Relaxed structures from a DFT study of the ligand transfer O* + SO2Cl2 → O-SO2Cl* + Cl*, which hands Cl to a top Hf atom (originally bonded to 6 O) on bare monoclinic HfO2(-111)

They can include metastable forms and reference structures, such as a clean host or a free molecule. Learned potentials proposed many of the starting structures, and made any amorphous part.

A slab (Cl2Hf36O74S), relaxed in r2SCAN+rVV10 with the first 36 atoms held:
113
Lattice="11.8704 0 0 -4.9449 11.0328 0 0 0 25" pbc="T T F"
O 7.925 3.174 6
O 2.319 6.852 6
O -3.286 10.529 6
O 10.59 0.415 6.448
O 4.985 4.093 6.448
O -0.62 7.771 6.448
O 4.385 0.5 6.553
O -1.22 4.177 6.553
O 5.045 7.855 6.553
O 8.164 0.628 6.949
Hf 9.442 2.306 6.904
O 2.559 4.306 6.949
Hf 3.837 5.984 6.904
O -3.046 7.983 6.949
Hf -1.768 9.662 6.904
O 1.771 1.988 7.136
O 8.036 5.665 7.136
O 2.431 9.343 7.136
Hf 3.791 2.556 7.16
Hf -1.815 6.234 7.16
Hf 4.451 9.911 7.16
Hf 6.25 0.095 7.445
Hf 0.579 0.316 7.425
Hf 0.645 3.773 7.445
Hf 6.844 3.994 7.425
Hf 6.91 7.45 7.445
Hf 1.239 7.671 7.425
O 5.826 2.099 7.943
O 0.221 5.776 7.943
O 6.486 9.454 7.943
O -0.571 2.208 8.154
O 5.695 5.886 8.154
O 0.089 9.564 8.154
O 8.513 3.061 8.492
O 2.908 6.738 8.492
O -2.697 10.416 8.492
O 3.731 2.882 9.123
O -1.869 6.561 9.128
O 4.39 10.251 9.14
O 6.644 0.174 9.504
O 1.02 3.856 9.493
O 7.297 7.527 9.499
O 0.224 0.266 9.731
O 6.496 3.933 9.737
O 0.896 7.628 9.733
Hf 5.492 2.017 10.034
Hf -0.121 5.701 10.028
Hf 6.139 9.382 10.036
O 4.217 0.431 10.211
O -1.391 4.108 10.231
O 4.881 7.78 10.198
Hf -0.288 2.24 10.285
Hf 5.98 5.906 10.27
Hf 0.378 9.598 10.274
Hf 8.538 3.514 10.517
O 4.031 5.351 10.546
Hf 2.939 7.222 10.493
Hf -2.675 10.895 10.49
O 9.643 1.667 10.575
O -1.573 9.026 10.557
Hf 2.765 3.761 10.721
Hf -2.839 7.435 10.728
Hf 8.389 0.074 10.787
O 1.752 1.841 11.045
O 8.044 5.496 11.053
O 2.432 9.207 11.083
O 7.214 1.904 11.294
O 1.608 5.593 11.266
O -3.988 9.28 11.269
O 4.499 2.916 11.612
O -1.074 6.587 11.634
O 5.185 10.221 11.655
O -0.298 2.685 12.311
O 6 6.341 12.281
O 0.376 10.021 12.284
O 3.23 7.202 12.58
O -2.393 10.915 12.609
O 8.82 3.529 12.688
O 2.418 3.685 12.817
O -3.182 7.366 12.808
O 8.116 0.036 12.926
Hf 1.39 1.772 13.34
Hf 7.686 5.449 13.338
Hf 2.023 5.694 13.312
Hf -3.59 9.353 13.318
Hf 7.512 2.024 13.395
Hf 2.067 9.146 13.355
O 5.596 1.457 13.624
Hf 4.413 3.211 13.586
O 6.436 3.791 13.641
Hf -1.135 6.96 13.593
O 0.904 7.486 13.648
O 0.226 0.079 13.698
Hf 5.179 10.417 13.686
O 0.111 5.206 13.836
O 6.371 8.755 13.792
Hf -1.122 3.602 13.91
Hf 5.061 7.064 13.877
Hf -0.552 10.824 13.856
O 3.858 5.271 14.234
O -1.74 8.954 14.222
O 3.243 1.679 14.33
O -2.314 5.44 14.288
O 3.928 8.893 14.296
O 9.544 1.706 14.372
O 0.396 2.663 14.759
O 6.615 6.252 14.773
O 0.989 9.999 14.761
O 7.593 1.471 15.571
S 9.026 1.288 15.926
O 4.79 11.021 15.867
Cl 9.857 3.226 16.513
Cl 8.614 1.031 18.012

A slab (Cl2Hf36O74S), relaxed in r2SCAN+rVV10 with the first 36 atoms held:
113
Lattice="11.8704 0 0 -4.9449 11.0328 0 0 0 25" pbc="T T F"
O 7.925 3.174 6
O 2.319 6.852 6
O -3.286 10.529 6
O 10.59 0.415 6.448
O 4.985 4.093 6.448
O -0.62 7.771 6.448
O 4.385 0.5 6.553
O -1.22 4.177 6.553
O 5.045 7.855 6.553
O 8.164 0.628 6.949
Hf 9.442 2.306 6.904
O 2.559 4.306 6.949
Hf 3.837 5.984 6.904
O -3.046 7.983 6.949
Hf -1.768 9.662 6.904
O 1.771 1.988 7.136
O 8.036 5.665 7.136
O 2.431 9.343 7.136
Hf 3.791 2.556 7.16
Hf -1.815 6.234 7.16
Hf 4.451 9.911 7.16
Hf 6.25 0.095 7.445
Hf 0.579 0.316 7.425
Hf 0.645 3.773 7.445
Hf 6.844 3.994 7.425
Hf 6.91 7.45 7.445
Hf 1.239 7.671 7.425
O 5.826 2.099 7.943
O 0.221 5.776 7.943
O 6.486 9.454 7.943
O -0.571 2.208 8.154
O 5.695 5.886 8.154
O 0.089 9.564 8.154
O 8.513 3.061 8.492
O 2.908 6.738 8.492
O -2.697 10.416 8.492
O 3.74 2.897 9.13
O -1.866 6.583 9.13
O 4.399 10.259 9.128
O 6.637 0.183 9.496
O 1.034 3.861 9.495
O 7.299 7.538 9.497
O 0.225 0.264 9.737
O 6.492 3.943 9.733
O 0.886 7.62 9.733
Hf 5.487 2.021 10.031
Hf -0.12 5.703 10.03
Hf 6.145 9.382 10.041
O 4.211 0.432 10.191
O -1.396 4.111 10.167
O 4.874 7.782 10.18
Hf -0.287 2.243 10.272
Hf 5.98 5.921 10.271
Hf 0.376 9.599 10.272
Hf 8.541 3.548 10.496
Hf 2.936 7.219 10.497
Hf -2.674 10.888 10.503
O 9.651 1.675 10.602
O 4.04 5.348 10.581
O -1.559 9.028 10.588
Hf 8.378 0.074 10.744
Hf 2.769 3.76 10.736
Hf -2.841 7.44 10.745
O 1.765 1.838 11.04
O 8.028 5.524 11.041
O 2.422 9.194 11.042
O 7.223 1.924 11.275
O 1.615 5.597 11.277
O -3.981 9.273 11.279
O 4.517 2.88 11.645
O -1.095 6.547 11.645
O 5.139 10.201 11.639
O -0.229 2.812 12.262
O 6.014 6.415 12.279
O 0.425 10.113 12.273
O 8.828 3.595 12.614
O 3.232 7.247 12.611
O -2.365 10.932 12.635
O 8.039 0.016 12.843
O 2.436 3.687 12.828
O -3.183 7.374 12.838
Hf 1.419 1.789 13.304
Hf 7.608 2.027 13.319
Hf 7.682 5.479 13.347
Hf 2.011 5.687 13.327
Hf 2.082 9.144 13.337
O 0.174 0.151 13.386
Hf -3.592 9.376 13.351
Hf 4.465 3.23 13.613
O 6.483 3.811 13.63
Hf -1.129 6.91 13.609
O 0.888 7.475 13.599
Hf 5.115 10.603 13.627
O 6.364 8.851 13.848
O 5.703 1.492 13.856
Hf -1.182 3.483 13.86
O 0.117 5.159 13.9
Hf 5.079 7.169 13.859
Hf -0.512 10.834 13.863
O 9.463 1.646 14.208
O 3.871 5.288 14.231
O -1.668 8.933 14.171
O 3.266 1.695 14.328
O -2.331 5.371 14.328
O 3.927 9.026 14.32
O 0.309 2.535 14.767
O 6.597 6.3 14.781
O 1.001 9.956 14.772
O -3.637 10.157 15.736
O 5.82 10.788 15.974
S 7.083 10.442 16.543
Cl 6.794 8.856 17.727
Cl 0.67 0.843 17.818

A slab (Cl2Hf36O74S), relaxed in r2SCAN+rVV10 with the first 36 atoms held:
113
Lattice="11.8704 0 0 -4.9449 11.0328 0 0 0 25" pbc="T T F"
O 7.925 3.174 6
O 2.319 6.852 6
O -3.286 10.529 6
O 10.59 0.415 6.448
O 4.985 4.093 6.448
O -0.62 7.771 6.448
O 4.385 0.5 6.553
O -1.22 4.177 6.553
O 5.045 7.855 6.553
O 8.164 0.628 6.949
Hf 9.442 2.306 6.904
O 2.559 4.306 6.949
Hf 3.837 5.984 6.904
O -3.046 7.983 6.949
Hf -1.768 9.662 6.904
O 1.771 1.988 7.136
O 8.036 5.665 7.136
O 2.431 9.343 7.136
Hf 3.791 2.556 7.16
Hf -1.815 6.234 7.16
Hf 4.451 9.911 7.16
Hf 6.25 0.095 7.445
Hf 0.579 0.316 7.425
Hf 0.645 3.773 7.445
Hf 6.844 3.994 7.425
Hf 6.91 7.45 7.445
Hf 1.239 7.671 7.425
O 5.826 2.099 7.943
O 0.221 5.776 7.943
O 6.486 9.454 7.943
O -0.571 2.208 8.154
O 5.695 5.886 8.154
O 0.089 9.564 8.154
O 8.513 3.061 8.492
O 2.908 6.738 8.492
O -2.697 10.416 8.492
O 3.735 2.895 9.131
O -1.868 6.567 9.131
O 4.399 10.252 9.129
O 6.635 0.182 9.498
O 1.033 3.858 9.498
O 7.298 7.534 9.496
O 0.227 0.263 9.734
O 6.491 3.941 9.733
O 0.886 7.618 9.734
Hf 5.48 2.029 10.042
Hf -0.117 5.698 10.032
Hf 6.147 9.377 10.031
O 4.214 0.429 10.2
O -1.391 4.108 10.197
O 4.873 7.788 10.187
Hf -0.284 2.241 10.272
Hf 5.977 5.916 10.273
Hf 0.373 9.596 10.273
Hf 8.539 3.535 10.5
Hf 2.934 7.22 10.496
Hf -2.671 10.892 10.5
O 9.647 1.669 10.578
O 4.038 5.354 10.581
O -1.57 9.022 10.571
Hf 8.37 0.08 10.739
Hf -2.838 7.431 10.739
Hf 2.775 3.752 10.752
O 1.762 1.837 11.048
O 8.028 5.511 11.047
O 2.422 9.2 11.038
O 7.224 1.918 11.275
O 1.617 5.596 11.278
O -3.992 9.269 11.278
O 4.506 2.887 11.648
O -1.087 6.56 11.645
O 5.174 10.233 11.643
O -0.255 2.729 12.278
O 6.011 6.421 12.276
O 0.391 10.056 12.285
O 8.836 3.559 12.626
O 3.215 7.263 12.613
O -2.386 10.912 12.615
O 8.036 0.01 12.833
O 2.43 3.687 12.848
O -3.175 7.357 12.83
Hf 1.41 1.781 13.343
Hf 7.602 2.009 13.331
Hf 7.673 5.46 13.336
Hf 2.001 5.697 13.325
Hf 2.072 9.143 13.341
Hf -3.6 9.356 13.329
O 0.219 0.112 13.629
O 6.475 3.795 13.558
Hf -1.144 6.901 13.615
O 0.876 7.474 13.644
Hf 5.13 10.573 13.61
Hf 4.448 3.234 13.653
O 5.674 1.467 13.788
O 0.09 5.158 13.84
Hf -1.179 3.481 13.864
Hf 5.073 7.151 13.867
O 6.361 8.831 13.851
Hf -0.534 10.822 13.873
O 9.495 1.593 14.235
O 3.856 5.315 14.22
O -1.741 8.952 14.235
O 3.251 1.664 14.314
O -2.341 5.362 14.328
O 3.931 9.042 14.329
O 0.329 2.602 14.774
O 6.587 6.264 14.77
O 1.003 9.968 14.771
O 5.019 3.269 16.022
Cl 7.51 1.927 16.286
O 4.903 0.909 16.833
S 5.532 2.178 16.798
Cl 5.719 2.869 18.675

A slab (Cl2Hf36O74S), relaxed in r2SCAN+rVV10 with the first 36 atoms held:
113
Lattice="11.8704 0 0 -4.9449 11.0328 0 0 0 25" pbc="T T F"
O 7.925 3.174 6
O 2.319 6.852 6
O -3.286 10.529 6
O 10.59 0.415 6.448
O 4.985 4.093 6.448
O -0.62 7.771 6.448
O 4.385 0.5 6.553
O -1.22 4.177 6.553
O 5.045 7.855 6.553
O 8.164 0.628 6.949
Hf 9.442 2.306 6.904
O 2.559 4.306 6.949
Hf 3.837 5.984 6.904
O -3.046 7.983 6.949
Hf -1.768 9.662 6.904
O 1.771 1.988 7.136
O 8.036 5.665 7.136
O 2.431 9.343 7.136
Hf 3.791 2.556 7.16
Hf -1.815 6.234 7.16
Hf 4.451 9.911 7.16
Hf 6.25 0.095 7.445
Hf 0.579 0.316 7.425
Hf 0.645 3.773 7.445
Hf 6.844 3.994 7.425
Hf 6.91 7.45 7.445
Hf 1.239 7.671 7.425
O 5.826 2.099 7.943
O 0.221 5.776 7.943
O 6.486 9.454 7.943
O -0.571 2.208 8.154
O 5.695 5.886 8.154
O 0.089 9.564 8.154
O 8.513 3.061 8.492
O 2.908 6.738 8.492
O -2.697 10.416 8.492
O 3.74 2.899 9.127
O -1.873 6.55 9.131
O 4.4 10.274 9.12
O 6.638 0.185 9.496
O 1.028 3.856 9.509
O 7.298 7.535 9.491
O 0.223 0.283 9.741
O 6.491 3.943 9.727
O 0.887 7.616 9.729
Hf 5.485 2.019 10.028
Hf -0.115 5.711 10.032
Hf 6.146 9.39 10.046
O 4.215 0.429 10.187
O 4.871 7.785 10.158
O -1.378 4.1 10.256
Hf 5.985 5.93 10.259
Hf 0.383 9.601 10.272
Hf -0.298 2.257 10.353
Hf 8.531 3.547 10.492
Hf 2.94 7.224 10.497
O -1.556 9.022 10.548
Hf -2.674 10.851 10.465
O 9.65 1.686 10.626
O 4.046 5.353 10.572
Hf 8.381 0.065 10.743
Hf 2.785 3.785 10.723
Hf -2.847 7.45 10.742
O 1.791 1.827 11.02
O 8.021 5.525 11.031
O 2.422 9.189 11.027
O 7.228 1.937 11.271
O 1.619 5.594 11.279
O -3.971 9.279 11.251
O 4.515 2.882 11.636
O -1.079 6.582 11.635
O 5.112 10.183 11.621
O 5.996 6.448 12.258
O 0.422 10.088 12.277
O -0.186 2.719 12.459
O 8.817 3.628 12.637
O 3.222 7.238 12.61
O -2.329 10.928 12.593
O 2.425 3.651 12.818
O -3.199 7.411 12.808
O 3.062 11.024 12.83
Hf 1.559 1.667 13.117
O 0.179 0.151 13.178
Hf 7.598 2.003 13.308
Hf 7.629 5.517 13.315
Hf 1.995 5.656 13.335
Hf 2.095 9.124 13.335
Hf -3.601 9.382 13.383
Hf 4.483 3.238 13.605
O 6.478 3.812 13.568
Hf -1.118 6.948 13.594
O 0.899 7.435 13.623
Hf 5.119 10.617 13.625
O 6.367 8.852 13.804
O 5.726 1.484 13.884
Hf -1.394 3.601 13.927
O 0.117 5.064 13.914
Hf 5.063 7.201 13.857
Hf -0.486 10.809 13.888
O 9.497 1.616 14.052
O -1.63 8.92 14.129
O 3.861 5.264 14.204
O -2.365 5.46 14.214
O 3.304 1.676 14.26
O 3.931 9.031 14.309
O 6.563 6.302 14.757
O 1.025 9.933 14.773
O 0.722 1.737 15.228
O -3.489 10.454 15.451
O 6.018 10.995 15.743
S 0.461 0.431 15.853
Cl -1.542 3.464 16.331
Cl 0.776 0.727 17.795

A slab (Cl2Hf36O74S), relaxed in r2SCAN+rVV10 with the first 36 atoms held:
113
Lattice="11.8704 0 0 -4.9449 11.0328 0 0 0 25" pbc="T T F"
O 7.925 3.174 6
O 2.319 6.852 6
O -3.286 10.529 6
O 10.59 0.415 6.448
O 4.985 4.093 6.448
O -0.62 7.771 6.448
O 4.385 0.5 6.553
O -1.22 4.177 6.553
O 5.045 7.855 6.553
O 8.164 0.628 6.949
Hf 9.442 2.306 6.904
O 2.559 4.306 6.949
Hf 3.837 5.984 6.904
O -3.046 7.983 6.949
Hf -1.768 9.662 6.904
O 1.771 1.988 7.136
O 8.036 5.665 7.136
O 2.431 9.343 7.136
Hf 3.791 2.556 7.16
Hf -1.815 6.234 7.16
Hf 4.451 9.911 7.16
Hf 6.25 0.095 7.445
Hf 0.579 0.316 7.425
Hf 0.645 3.773 7.445
Hf 6.844 3.994 7.425
Hf 6.91 7.45 7.445
Hf 1.239 7.671 7.425
O 5.826 2.099 7.943
O 0.221 5.776 7.943
O 6.486 9.454 7.943
O -0.571 2.208 8.154
O 5.695 5.886 8.154
O 0.089 9.564 8.154
O 8.513 3.061 8.492
O 2.908 6.738 8.492
O -2.697 10.416 8.492
O 3.736 2.907 9.119
O -1.87 6.556 9.127
O 4.394 10.262 9.136
O 6.645 0.171 9.501
O 1.026 3.854 9.503
O 7.294 7.544 9.492
O 0.229 0.276 9.731
O 6.483 3.941 9.73
O 0.898 7.625 9.733
Hf 5.498 2.02 10.036
Hf -0.11 5.701 10.038
Hf 6.134 9.387 10.028
O 4.224 0.42 10.174
O 4.864 7.792 10.182
Hf -0.306 2.253 10.312
O -1.383 4.105 10.258
Hf 5.991 5.926 10.275
Hf 0.383 9.597 10.275
Hf 8.51 3.524 10.495
Hf 2.93 7.216 10.516
O -1.569 9.031 10.549
Hf -2.66 10.869 10.451
O 9.643 1.676 10.57
O 4.058 5.354 10.605
Hf 2.774 3.789 10.721
Hf -2.845 7.436 10.731
Hf 8.363 0.096 10.776
O 1.773 1.827 11.032
O 8.039 5.512 11.028
O 2.434 9.197 11.071
O 7.23 1.919 11.28
O 1.62 5.6 11.29
O -3.984 9.293 11.271
O 4.438 2.814 11.603
O -1.069 6.627 11.607
O 5.192 10.258 11.646
O 6.064 6.538 12.243
O 0.401 10.05 12.296
O -0.233 2.63 12.389
O 8.881 3.563 12.616
O 3.181 7.238 12.642
O -2.351 10.943 12.569
O 2.418 3.66 12.822
O -3.168 7.379 12.811
O 8.028 0.027 12.877
Hf 1.559 1.678 13.143
O 6.419 3.84 13.185
Hf 7.642 5.478 13.344
Hf -3.576 9.364 13.327
Hf 1.994 5.641 13.41
Hf 2.093 9.122 13.357
Hf 7.62 2.027 13.451
Hf 4.491 3.257 13.549
O 0.007 5.065 13.64
Hf -1.126 6.911 13.571
Hf 5.178 10.583 13.61
O 0.313 0.156 13.71
O 0.894 7.424 13.744
Hf -1.381 3.52 13.842
Hf 5.076 7.172 13.835
O 5.705 1.517 13.86
O 6.412 8.851 13.867
Hf -0.488 10.831 13.894
O 9.711 1.53 14.078
O 3.993 5.271 14.076
O -1.718 8.992 14.205
O 3.263 1.674 14.296
O -2.338 5.435 14.251
O 3.957 9.036 14.302
O 6.56 6.258 14.757
O 1.019 9.969 14.783
O 0.559 2.678 14.965
Cl 8.009 3.214 15.64
O 1.872 4.658 15.563
S 1.117 3.525 16.074
Cl -0.678 4.3 16.742
O 1.697 2.793 17.136

A slab (Cl2Hf36O74S), relaxed in r2SCAN+rVV10 with the first 36 atoms held:
113
Lattice="11.8704 0 0 -4.9449 11.0328 0 0 0 25" pbc="T T F"
O 7.925 3.174 6
O 2.319 6.852 6
O -3.286 10.529 6
O 10.59 0.415 6.448
O 4.985 4.093 6.448
O -0.62 7.771 6.448
O 4.385 0.5 6.553
O -1.22 4.177 6.553
O 5.045 7.855 6.553
O 8.164 0.628 6.949
Hf 9.442 2.306 6.904
O 2.559 4.306 6.949
Hf 3.837 5.984 6.904
O -3.046 7.983 6.949
Hf -1.768 9.662 6.904
O 1.771 1.988 7.136
O 8.036 5.665 7.136
O 2.431 9.343 7.136
Hf 3.791 2.556 7.16
Hf -1.815 6.234 7.16
Hf 4.451 9.911 7.16
Hf 6.25 0.095 7.445
Hf 0.579 0.316 7.425
Hf 0.645 3.773 7.445
Hf 6.844 3.994 7.425
Hf 6.91 7.45 7.445
Hf 1.239 7.671 7.425
O 5.826 2.099 7.943
O 0.221 5.776 7.943
O 6.486 9.454 7.943
O -0.571 2.208 8.154
O 5.695 5.886 8.154
O 0.089 9.564 8.154
O 8.513 3.061 8.492
O 2.908 6.738 8.492
O -2.697 10.416 8.492
O 3.746 2.913 9.118
O -1.867 6.57 9.132
O 4.397 10.281 9.127
O 6.646 0.182 9.5
O 1.029 3.86 9.5
O 7.301 7.542 9.493
O 0.225 0.277 9.735
O 6.486 3.946 9.728
O 0.893 7.625 9.734
Hf 5.5 2.017 10.037
Hf -0.12 5.709 10.031
Hf 6.138 9.392 10.04
O 4.866 7.785 10.143
O 4.216 0.424 10.159
O -1.388 4.105 10.219
Hf -0.303 2.258 10.312
Hf 5.991 5.936 10.272
Hf 0.384 9.606 10.275
Hf 8.512 3.542 10.486
Hf 2.939 7.232 10.503
Hf -2.666 10.854 10.46
O 9.657 1.685 10.61
O 4.056 5.357 10.608
O -1.552 9.022 10.569
Hf 2.785 3.789 10.703
Hf -2.849 7.443 10.749
Hf 8.372 0.091 10.771
O 1.783 1.83 11.008
O 8.028 5.529 11.028
O 2.423 9.202 11.055
O 7.238 1.939 11.286
O 1.613 5.601 11.279
O -3.969 9.28 11.264
O 4.455 2.821 11.609
O -1.076 6.567 11.649
O 5.108 10.171 11.627
O 6.048 6.543 12.251
O 0.431 10.127 12.28
O -0.171 2.795 12.392
O 8.879 3.639 12.598
O 3.226 7.246 12.612
O -2.307 10.95 12.583
O 2.431 3.667 12.803
O -3.181 7.414 12.829
O 8.019 0.037 12.882
Hf 1.579 1.689 13.092
O 0.204 0.173 13.165
O 6.424 3.864 13.231
Hf 7.648 5.514 13.341
Hf 1.993 5.656 13.336
Hf 2.106 9.144 13.338
Hf 7.626 2.059 13.421
Hf -3.584 9.401 13.369
Hf 4.489 3.271 13.559
Hf -1.112 6.969 13.601
O 0.901 7.444 13.623
Hf 5.153 10.608 13.609
Hf -1.394 3.548 13.819
Hf 5.073 7.208 13.847
O 5.731 1.545 13.912
O 9.701 1.594 13.924
O 6.413 8.871 13.878
Hf -0.473 10.85 13.888
O 0.15 5.027 14.001
O 3.87 5.277 14.187
O -2.3 5.46 14.224
O -1.643 8.956 14.152
O 3.289 1.704 14.256
O 3.944 9.027 14.302
O 6.545 6.262 14.761
O 1.025 9.955 14.774
O 0.514 1.948 15.163
O -3.467 10.739 15.46
Cl 8.223 3.248 15.631
O 10.952 0.043 15.785
S 0.405 0.625 15.84
Cl 0.728 1.054 17.77
